Relaxed structures from a DFT study of Ta on W's site at the 1/2⟨111⟩ edge dislocation in W (Im-3m)

They can include metastable forms and reference structures, such as a clean host or a free molecule. Learned potentials proposed many of the starting structures, and made any amorphous part.

The defect in the dipole's cell (TaW608), relaxed in PBEsol with the first 427 atoms held:
609
Lattice="39.8148 0 0 0.4843 31.2347 -2.5757 0 0 7.7272" pbc="T T T"
W 0.711 15.689 -1.291
W 3.355 15.82 -1.294
W 16.659 15.759 -1.286
W 6.01 15.929 -1.294
W 14.012 15.882 -1.284
W 8.679 15.984 -1.291
W 11.351 15.967 -1.287
W 0.592 20.234 -1.29
W 3.272 20.339 -1.292
W 16.762 20.297 -1.286
W 5.967 20.417 -1.292
W 11.377 20.444 -1.288
W 14.076 20.389 -1.286
W 8.672 20.455 -1.29
W 0.388 24.712 -1.285
W 3.152 24.807 -1.289
W 16.925 24.777 -1.291
W 5.909 24.88 -1.291
W 8.663 24.918 -1.29
W 11.415 24.911 -1.289
W 14.168 24.861 -1.289
W 22.781 28.905 -1.29
W 19.92 29.047 -1.291
W 37.164 28.962 -1.287
W 40.011 29.091 -1.287
W 3.028 29.21 -1.289
W 17.08 29.177 -1.29
W 5.849 29.31 -1.29
W 14.257 29.289 -1.29
W 8.653 29.368 -1.291
W 11.45 29.361 -1.29
W 5.374 9.097 -0.057
W 7.901 9.272 -0.063
W 0.574 0.068 -0.001
W 17.627 0.074 -0.002
W 3.426 0.197 -0.001
W 14.772 0.211 -0.003
W 6.273 0.311 -0.003
W 11.928 0.324 0
W 9.102 0.365 -0.002
W 26.237 4.12 -0.001
W 29.012 4.095 0
W 31.789 4.123 0.001
W 23.455 4.192 0
W 34.573 4.195 0
W 20.657 4.295 0.002
W 37.372 4.295 -0.003
W 0.37 4.408 -0.006
W 17.84 4.415 0.005
W 3.21 4.536 -0.01
W 14.991 4.553 0.006
W 6.105 4.687 -0.01
W 12.079 4.715 -0.001
W 9.093 4.819 0
W 23.569 8.638 -0.002
W 26.292 8.576 -0.002
W 29.019 8.553 -0.001
W 31.748 8.574 0.001
W 34.474 8.634 0.002
W 20.855 8.729 0.001
W 37.193 8.722 -0.002
W 18.154 8.838 0.008
W 39.901 8.827 -0.008
W 2.76 8.949 -0.023
W 15.489 8.968 0.026
W 10.375 9.293 0.041
W 18.364 13.384 -0.001
W 39.701 13.363 0
W 2.523 13.502 -0.004
W 15.731 13.528 0.002
W 5.157 13.643 -0.005
W 7.801 13.742 -0.004
W 13.098 13.666 0.002
W 10.452 13.753 0
W 2.43 18.047 -0.005
W 5.097 18.148 -0.005
W 15.82 18.071 0.002
W 7.779 18.21 -0.003
W 10.468 18.217 0
W 13.151 18.166 0.002
W 2.308 22.552 -0.002
W 5.031 22.632 -0.004
W 15.933 22.578 -0.001
W 7.758 22.681 -0.003
W 10.486 22.687 -0.001
W 13.212 22.651 0
W 18.875 26.91 -0.005
W 39.164 26.873 0.003
W 2.158 26.983 0
W 16.072 27.02 -0.002
W 4.952 27.076 -0.002
W 7.733 27.134 -0.003
W 10.508 27.145 -0.002
W 13.285 27.104 -0.001
W 27.611 30.897 -0.001
W 30.434 30.887 0.001
W 24.773 30.992 0
W 33.269 30.965 0
W 21.919 31.124 0
W 36.119 31.087 -0.002
W 38.972 31.217 -0.001
W 12.895 9.13 0.063
W 7.845 6.914 1.249
W 25.276 1.925 1.288
W 28.078 1.872 1.288
W 30.875 1.887 1.288
W 22.458 2.027 1.288
W 33.685 1.962 1.288
W 36.509 2.071 1.286
W 19.623 2.152 1.289
W 39.346 2.193 1.285
W 2.385 2.325 1.284
W 16.77 2.29 1.288
W 13.895 2.44 1.286
W 5.261 2.468 1.286
W 8.141 2.579 1.282
W 11.014 2.568 1.288
W 28.098 6.325 1.287
W 30.85 6.332 1.288
W 22.591 6.436 1.289
W 25.346 6.362 1.287
W 33.605 6.383 1.288
W 19.829 6.534 1.292
W 36.365 6.465 1.286
W 17.058 6.646 1.3
W 39.13 6.564 1.281
W 2.091 6.674 1.271
W 4.908 6.789 1.259
W 14.248 6.765 1.31
W 11.331 6.902 1.325
W 36.219 10.936 1.29
W 20.054 11.022 1.287
W 38.894 11.047 1.287
W 17.401 11.149 1.293
W 1.731 11.175 1.279
W 4.355 11.326 1.27
W 14.775 11.3 1.302
W 6.958 11.479 1.267
W 9.565 11.543 1.288
W 12.173 11.461 1.306
W 1.592 15.734 1.284
W 17.539 15.714 1.289
W 14.896 15.844 1.292
W 4.239 15.86 1.281
W 12.24 15.945 1.29
W 6.899 15.955 1.283
W 9.57 15.986 1.287
W 1.483 20.271 1.284
W 17.653 20.261 1.288
W 4.169 20.369 1.283
W 6.868 20.435 1.285
W 12.278 20.431 1.289
W 14.973 20.361 1.29
W 9.574 20.457 1.287
W 1.309 24.746 1.289
W 17.845 24.745 1.283
W 4.072 24.835 1.286
W 15.086 24.836 1.286
W 6.828 24.898 1.285
W 9.58 24.921 1.286
W 12.332 24.899 1.287
W 35.253 28.87 1.289
W 20.871 29.001 1.285
W 38.115 29.006 1.289
W 1.141 29.131 1.288
W 18.025 29.135 1.285
W 3.97 29.246 1.286
W 6.786 29.336 1.285
W 12.383 29.343 1.285
W 15.196 29.255 1.286
W 9.586 29.374 1.285
W 3.644 8.994 2.544
W 6.228 9.16 2.504
W 8.746 9.3 2.54
W 18.579 0.028 2.575
W 1.525 0.112 2.575
W 4.377 0.238 2.574
W 15.724 0.166 2.573
W 7.218 0.338 2.571
W 12.874 0.291 2.574
W 10.042 0.362 2.574
W 27.163 4.106 2.575
W 29.937 4.099 2.576
W 32.716 4.143 2.576
W 24.384 4.164 2.575
W 35.505 4.226 2.575
W 21.591 4.258 2.577
W 38.308 4.331 2.572
W 1.313 4.449 2.568
W 18.781 4.373 2.579
W 15.946 4.505 2.583
W 4.167 4.583 2.566
W 7.089 4.737 2.574
W 13.058 4.661 2.581
W 10.076 4.81 2.566
W 24.476 8.614 2.573
W 27.2 8.563 2.574
W 29.928 8.555 2.576
W 32.656 8.59 2.577
W 21.758 8.696 2.575
W 35.381 8.661 2.577
W 19.052 8.8 2.581
W 38.098 8.755 2.572
W 0.982 8.865 2.564
W 16.375 8.921 2.593
W 13.754 9.07 2.625
W 11.222 9.255 2.642
W 19.244 13.339 2.574
W 37.936 13.276 2.577
W 0.766 13.408 2.574
W 16.608 13.479 2.577
W 3.401 13.55 2.571
W 13.976 13.623 2.578
W 6.037 13.683 2.571
W 11.336 13.732 2.577
W 8.685 13.758 2.573
W 0.66 17.966 2.572
W 16.705 18.033 2.577
W 3.317 18.084 2.57
W 14.043 18.138 2.578
W 5.99 18.174 2.571
W 8.675 18.219 2.573
W 11.364 18.205 2.576
W 0.498 22.487 2.577
W 16.838 22.548 2.574
W 3.215 22.581 2.572
W 14.12 22.63 2.576
W 5.939 22.653 2.572
W 8.667 22.688 2.573
W 11.395 22.68 2.575
W 19.814 26.871 2.57
W 40.102 26.911 2.577
W 3.09 27.016 2.574
W 17.005 26.986 2.572
W 5.88 27.1 2.573
W 8.658 27.144 2.573
W 11.433 27.137 2.574
W 14.212 27.08 2.574
W 28.553 30.881 2.576
W 31.377 30.904 2.578
W 25.72 30.953 2.575
W 34.218 31.004 2.575
W 22.871 31.078 2.576
W 37.07 31.13 2.574
W 20.015 31.216 2.575
W 3.022 6.712 3.841
W 5.87 6.835 3.829
W 5.223 11.382 3.842
W 7.826 11.514 3.846
W 26.212 1.9 3.864
W 29.01 1.869 3.864
W 31.81 1.906 3.864
W 23.399 1.989 3.863
W 34.625 1.996 3.863
W 20.57 2.109 3.864
W 37.454 2.111 3.861
W 0.48 2.236 3.86
W 17.724 2.243 3.864
W 3.342 2.372 3.86
W 14.856 2.39 3.862
W 6.223 2.512 3.862
W 11.973 2.532 3.86
W 9.099 2.584 3.859
W 26.263 6.345 3.862
W 29.015 6.322 3.863
W 31.768 6.345 3.864
W 23.51 6.408 3.863
W 34.524 6.407 3.863
W 20.75 6.499 3.866
W 37.286 6.497 3.86
W 0.238 6.599 3.854
W 17.984 6.607 3.872
W 15.193 6.724 3.884
W 8.96 6.919 3.85
W 12.319 6.864 3.899
W 20.943 10.983 3.861
W 37.113 10.971 3.865
W 18.283 11.105 3.866
W 39.78 11.088 3.86
W 2.609 11.222 3.852
W 15.648 11.246 3.874
W 13.041 11.413 3.883
W 10.437 11.53 3.874
W 39.646 15.643 3.862
W 18.419 15.668 3.863
W 2.473 15.778 3.858
W 15.778 15.802 3.867
W 5.124 15.897 3.857
W 13.127 15.916 3.867
W 7.788 15.974 3.86
W 10.46 15.981 3.864
W 2.377 20.306 3.859
W 15.868 20.331 3.865
W 5.068 20.395 3.859
W 7.77 20.447 3.861
W 13.178 20.412 3.865
W 10.476 20.453 3.863
W 18.767 24.71 3.857
W 39.28 24.678 3.868
W 2.231 24.778 3.863
W 16.005 24.808 3.861
W 4.99 24.859 3.861
W 7.746 24.911 3.861
W 10.498 24.919 3.862
W 13.25 24.882 3.862
W 36.209 28.917 3.865
W 21.824 28.954 3.861
W 39.063 29.049 3.864
W 18.971 29.092 3.86
W 2.086 29.171 3.863
W 16.137 29.217 3.861
W 4.91 29.28 3.861
W 13.319 29.319 3.861
W 7.72 29.356 3.861
W 10.518 29.371 3.861
W 16.676 0.12 5.149
W 5.325 0.277 5.149
W 13.822 0.253 5.149
W 8.161 0.356 5.148
W 36.438 4.259 5.149
W 39.246 4.369 5.146
W 2.259 4.491 5.142
W 5.133 4.634 5.141
W 11.078 4.768 5.137
W 25.384 8.593 5.149
W 39.001 8.79 5.146
W 1.873 8.905 5.135
W 4.513 9.043 5.108
W 7.064 9.223 5.073
W 20.125 13.295 5.148
W 1.645 13.455 5.149
W 4.278 13.598 5.146
W 6.918 13.717 5.147
W 1.544 18.008 5.147
W 4.206 18.118 5.146
W 6.884 18.195 5.147
W 17.742 22.515 5.148
W 4.122 22.608 5.147
W 6.848 22.669 5.148
W 17.939 26.949 5.147
W 6.806 27.119 5.148
W 9.583 27.148 5.149
W 15.141 27.052 5.149
W 39.438 0.025 5.15
W 2.475 0.155 5.151
W 10.984 0.347 5.151
W 25.311 4.14 5.151
W 28.088 4.098 5.151
W 30.863 4.108 5.152
W 22.524 4.224 5.152
W 33.644 4.167 5.151
W 19.72 4.334 5.154
W 16.896 4.459 5.158
W 14.028 4.606 5.156
W 8.095 4.783 5.159
W 28.11 8.556 5.15
W 30.838 8.562 5.152
W 33.565 8.611 5.153
W 22.663 8.666 5.15
W 36.287 8.69 5.151
W 19.952 8.763 5.154
W 17.263 8.878 5.163
W 14.616 9.017 5.187
W 12.057 9.2 5.225
W 9.556 9.3 5.156
W 38.819 13.319 5.152
W 17.486 13.431 5.151
W 14.854 13.577 5.154
W 12.218 13.703 5.154
W 9.568 13.762 5.15
W 17.589 17.992 5.153
W 14.932 18.106 5.154
W 9.572 18.221 5.15
W 12.259 18.189 5.153
W 1.403 22.52 5.151
W 15.027 22.606 5.151
W 9.577 22.69 5.15
W 12.304 22.668 5.151
W 38.225 26.834 5.155
W 1.223 26.947 5.152
W 4.022 27.047 5.15
W 12.358 27.123 5.15
W 26.667 30.92 5.15
W 29.493 30.878 5.151
W 32.322 30.931 5.152
W 23.822 31.034 5.152
W 35.168 31.045 5.15
W 20.968 31.17 5.151
W 38.021 31.173 5.15
W 27.145 1.883 6.44
W 29.943 1.875 6.44
W 32.746 1.932 6.439
W 24.338 1.955 6.439
W 35.567 2.032 6.438
W 21.515 2.067 6.44
W 18.675 2.197 6.44
W 38.399 2.151 6.436
W 1.431 2.28 6.436
W 15.814 2.339 6.439
W 4.301 2.42 6.437
W 12.933 2.49 6.436
W 7.182 2.55 6.436
W 10.057 2.582 6.439
W 27.181 6.332 6.438
W 29.933 6.325 6.439
W 24.428 6.383 6.439
W 32.686 6.362 6.44
W 35.444 6.435 6.438
W 21.671 6.467 6.441
W 38.208 6.53 6.435
W 1.163 6.636 6.426
W 18.907 6.569 6.446
W 3.961 6.749 6.413
W 6.849 6.882 6.393
W 21.835 10.947 6.436
W 38.005 11.008 6.439
W 0.849 11.131 6.433
W 19.167 11.063 6.44
W 16.523 11.196 6.447
W 3.483 11.273 6.424
W 6.089 11.435 6.417
W 8.694 11.537 6.429
W 16.128 6.685 6.456
W 13.293 6.811 6.466
W 10.273 6.922 6.451
W 13.906 11.357 6.457
W 11.304 11.501 6.455
W 19.298 15.622 -1.289
W 27.292 19.743 -1.299
W 29.908 19.706 -1.27
W 32.51 19.808 -1.27
W 24.688 19.887 -1.303
W 22.073 20.047 -1.297
W 35.115 19.969 -1.276
W 37.748 20.111 -1.284
W 19.428 20.181 -1.29
W 28.315 24.326 -1.3
W 25.3 24.434 -1.318
W 34.636 24.494 -1.263
W 22.466 24.559 -1.306
W 37.433 24.605 -1.277
W 19.688 24.674 -1.296
W 28.538 28.662 -1.289
W 31.414 28.694 -1.287
W 25.661 28.755 -1.286
W 34.295 28.823 -1.287
W 31.751 24.362 -1.241
W 26.536 22.047 -0.075
W 29.024 13.022 -0.001
W 31.713 13.045 0.002
W 23.663 13.136 -0.005
W 26.337 13.052 -0.004
W 34.391 13.123 0.003
W 37.053 13.234 0.002
W 21.007 13.252 -0.003
W 26.375 17.536 -0.002
W 29.028 17.476 -0.001
W 31.682 17.522 0.001
W 34.319 17.643 0.002
W 23.741 17.666 -0.003
W 21.11 17.812 -0.001
W 36.952 17.787 0
W 18.471 17.949 0.001
W 39.593 17.922 -0.003
W 29.039 21.951 -0.007
W 23.978 22.227 -0.036
W 34.084 22.199 0.041
W 36.724 22.336 0.014
W 21.332 22.366 -0.013
W 18.644 22.48 -0.004
W 39.411 22.451 0.004
W 27.517 26.479 0.013
W 30.502 26.463 -0.01
W 24.565 26.639 -0.007
W 33.465 26.609 0.009
W 21.699 26.785 -0.009
W 36.338 26.751 0.008
W 31.534 22.023 0.076
W 26.272 24.382 1.248
W 25.418 10.831 1.284
W 28.12 10.789 1.286
W 30.826 10.795 1.288
W 33.529 10.846 1.29
W 22.728 10.912 1.284
W 25.468 15.325 1.281
W 28.133 15.258 1.284
W 30.807 15.269 1.291
W 33.473 15.345 1.292
W 22.817 15.441 1.283
W 36.124 15.464 1.291
W 20.177 15.576 1.286
W 38.766 15.598 1.287
W 28.153 19.714 1.266
W 30.77 19.729 1.296
W 25.551 19.831 1.269
W 33.374 19.86 1.304
W 22.947 19.997 1.277
W 35.988 20.019 1.298
W 20.312 20.138 1.284
W 38.632 20.153 1.289
W 29.646 24.329 1.3
W 32.728 24.41 1.323
W 23.401 24.52 1.266
W 35.575 24.53 1.308
W 20.611 24.637 1.277
W 38.358 24.642 1.296
W 26.622 28.713 1.29
W 29.497 28.66 1.291
W 32.373 28.731 1.287
W 23.739 28.855 1.287
W 27.372 21.992 2.508
W 24.839 22.175 2.526
W 27.231 13.036 2.573
W 29.921 13.023 2.576
W 24.552 13.104 2.572
W 32.606 13.068 2.578
W 21.89 13.211 2.572
W 35.28 13.157 2.578
W 27.258 17.507 2.572
W 29.915 17.473 2.57
W 24.618 17.617 2.571
W 32.561 17.558 2.576
W 35.196 17.691 2.578
W 21.988 17.764 2.574
W 37.831 17.833 2.575
W 19.352 17.904 2.576
W 29.849 21.963 2.603
W 32.368 22.084 2.644
W 34.953 22.247 2.605
W 22.22 22.322 2.557
W 19.544 22.444 2.569
W 37.614 22.376 2.585
W 28.519 26.436 2.584
W 31.508 26.508 2.577
W 25.535 26.584 2.568
W 22.649 26.739 2.567
W 34.429 26.66 2.585
W 37.283 26.793 2.582
W 26.409 19.784 3.846
W 23.82 19.943 3.85
W 27.26 24.348 3.82
W 24.346 24.48 3.84
W 21.537 24.598 3.849
W 26.317 10.812 3.861
W 29.022 10.786 3.863
W 31.728 10.807 3.864
W 23.623 10.882 3.859
W 34.426 10.873 3.866
W 26.354 15.295 3.858
W 29.026 15.252 3.862
W 31.699 15.285 3.868
W 23.7 15.399 3.858
W 34.358 15.381 3.868
W 21.057 15.53 3.861
W 37.005 15.508 3.865
Ta 29.03 19.704 3.861
W 31.653 19.764 3.88
W 34.242 19.915 3.878
W 21.193 20.094 3.857
W 36.868 20.066 3.87
W 18.542 20.222 3.863
W 39.518 20.194 3.863
W 30.755 24.336 3.907
W 33.688 24.454 3.891
W 36.506 24.568 3.879
W 27.58 28.677 3.862
W 30.455 28.665 3.868
W 24.699 28.804 3.864
W 33.334 28.775 3.864
W 28.128 13.025 5.15
W 25.445 13.077 5.148
W 22.776 13.172 5.147
W 25.497 17.575 5.15
W 22.865 17.715 5.148
W 38.711 17.878 5.15
W 28.222 21.971 5.114
W 25.701 22.114 5.088
W 23.106 22.276 5.125
W 20.441 22.405 5.142
W 23.603 26.691 5.143
W 20.755 26.829 5.145
W 30.817 13.031 5.153
W 33.5 13.092 5.154
W 36.167 13.195 5.154
W 28.141 17.478 5.156
W 30.798 17.497 5.153
W 33.441 17.596 5.154
W 36.074 17.739 5.153
W 20.232 17.859 5.152
W 30.696 21.974 5.213
W 33.224 22.146 5.207
W 35.836 22.293 5.172
W 38.511 22.415 5.158
W 29.503 26.426 5.151
W 26.515 26.53 5.151
W 32.492 26.558 5.161
W 35.386 26.707 5.16
W 27.218 10.799 6.437
W 29.924 10.787 6.439
W 32.629 10.825 6.441
W 24.519 10.854 6.435
W 35.324 10.903 6.442
W 27.246 15.276 6.435
W 29.919 15.255 6.442
W 32.587 15.311 6.444
W 24.583 15.36 6.433
W 35.242 15.421 6.443
W 21.936 15.485 6.435
W 37.885 15.553 6.44
